Relaxed structures: In0.25Ga0.75As/In0.0625Al0.1875Ga0.75As0.75Sb0.25 on GaAs(001)

Each layer is strained to the substrate's lattice, and an alloy is one quasirandom cell.

Bulk In0.0625Al0.1875Ga0.75As0.75Sb0.25, strained in its (001) plane (3 Al, 12 As, 12 Ga, 1 In and 4 Sb atoms), relaxed in r2SCAN+rVV10:
32
Lattice="7.9917 0 0 0 7.9917 0 0 0 11.862" pbc="T T T"
Ga 0.023 4.01 0.548
Ga 3.976 3.99 0.525
Ga 3.995 0.002 0.73
Al 0.009 7.982 0.741
Sb 5.978 4.054 2.109
As 5.986 7.93 2.108
As 2.015 0.022 2.21
Sb 2.018 3.976 2.195
Ga 2.092 6.081 3.699
Ga 5.898 6.098 3.666
Ga 2.017 1.914 3.789
In 5.999 1.897 3.772
As 4.014 6.047 5.21
Sb 7.972 6.032 5.196
As 0.089 1.938 5.302
As 3.929 1.96 5.308
Ga 4.054 4.021 6.63
Al 7.893 3.908 6.695
Ga 3.987 7.981 6.746
Al 0.014 0.063 6.827
As 2.017 0.003 8.206
As 5.978 0.01 8.184
Sb 2.004 4.003 8.207
As 5.965 3.981 8.186
Ga 5.972 1.977 9.635
Ga 5.989 6.011 9.62
Ga 2.014 1.901 9.711
Ga 2.001 6.1 9.698
As 4.008 1.94 11.093
As 7.976 1.947 11.09
As 3.998 6.047 11.08
As 7.988 6.051 11.075

A superlattice of the two layers (4 Al, 41 As, 35 Ga, 9 In and 7 Sb atoms), relaxed in r2SCAN:
96
Lattice="7.9917 0 0 0 7.9917 0 0 0 35.3837" pbc="T T T"
Ga 7.971 3.937 0.739
Ga 4.013 4.01 0.667
Ga 4.027 7.977 0.732
In 7.962 0.056 0.833
As 2.012 4.006 2.053
As 5.973 3.968 2.192
As 2.123 7.978 2.192
As 5.874 0.02 2.333
In 2.033 2.034 3.716
Ga 5.945 2.025 3.729
In 2.01 5.953 3.738
Ga 5.973 5.961 3.657
As 7.898 2.003 5.202
As 4.117 5.971 5.215
As 7.865 5.986 5.184
As 4.081 2.013 5.276
Ga 4.045 4.015 6.634
Ga 7.934 4.006 6.607
Ga 4.048 7.965 6.623
Ga 7.937 7.979 6.602
As 2 4.081 7.938
As 1.994 7.899 7.957
As 5.997 0 8.093
As 5.984 3.995 8.074
In 2.021 2.009 9.483
Ga 5.98 2.014 9.478
Ga 2.017 5.973 9.462
Ga 5.986 5.977 9.474
As 7.984 5.899 10.839
As 7.884 2.094 10.935
As 4.019 5.987 10.922
As 4.114 1.998 11.014
Ga 4.054 4.012 12.393
Ga 7.926 4.023 12.387
Ga 4.071 7.969 12.375
In 7.926 7.964 12.375
As 2.098 0.007 13.732
As 1.99 3.991 13.68
As 5.992 4.023 13.929
As 5.907 7.966 13.982
In 1.997 2.005 15.326
In 2.017 5.988 15.302
Ga 5.984 1.995 15.356
Ga 5.973 5.996 15.411
As 4.074 1.971 16.855
As 7.905 1.961 16.87
As 4.046 6.008 16.889
As 7.939 6.036 16.85
Ga 4.011 3.974 18.191
Ga 7.98 4.011 18.186
Ga 3.996 0.01 18.328
Al 0.003 7.98 18.345
As 5.984 7.932 19.713
As 2.014 0.029 19.799
Sb 2.01 3.972 19.793
Sb 5.986 4.054 19.783
Ga 2.092 6.084 21.282
Ga 5.895 6.118 21.285
Ga 2.015 1.915 21.381
In 6.004 1.877 21.395
Sb 7.981 6.035 22.786
As 4.003 6.052 22.804
As 0.1 1.935 22.899
As 3.922 1.96 22.901
Ga 4.051 4.022 24.213
Al 7.895 3.909 24.274
Ga 3.978 7.983 24.33
Al 0.018 0.06 24.407
As 5.98 0.013 25.745
As 2.011 0.001 25.776
Sb 2.001 4.005 25.784
As 5.966 3.982 25.755
Ga 5.976 1.974 27.195
Ga 5.994 6.017 27.173
Ga 2.005 1.895 27.269
Ga 1.998 6.107 27.262
As 4.005 1.925 28.63
As 4.001 6.063 28.618
As 7.987 6.059 28.632
As 7.975 1.946 28.651
Ga 3.962 3.99 29.874
Ga 0.034 4.015 29.955
Ga 4.002 0.003 30.145
Al 0.005 7.983 30.162
Sb 5.953 4.055 31.448
As 5.987 7.933 31.536
As 2.019 0.028 31.615
Sb 2.045 3.986 31.573
Ga 5.874 6.057 33.038
In 5.992 1.944 33.148
Ga 2.115 6.08 33.087
Ga 2.043 1.935 33.171
Sb 7.964 5.946 34.515
As 0.097 2.051 34.622
As 4.023 6.029 34.614
As 3.941 1.967 34.705
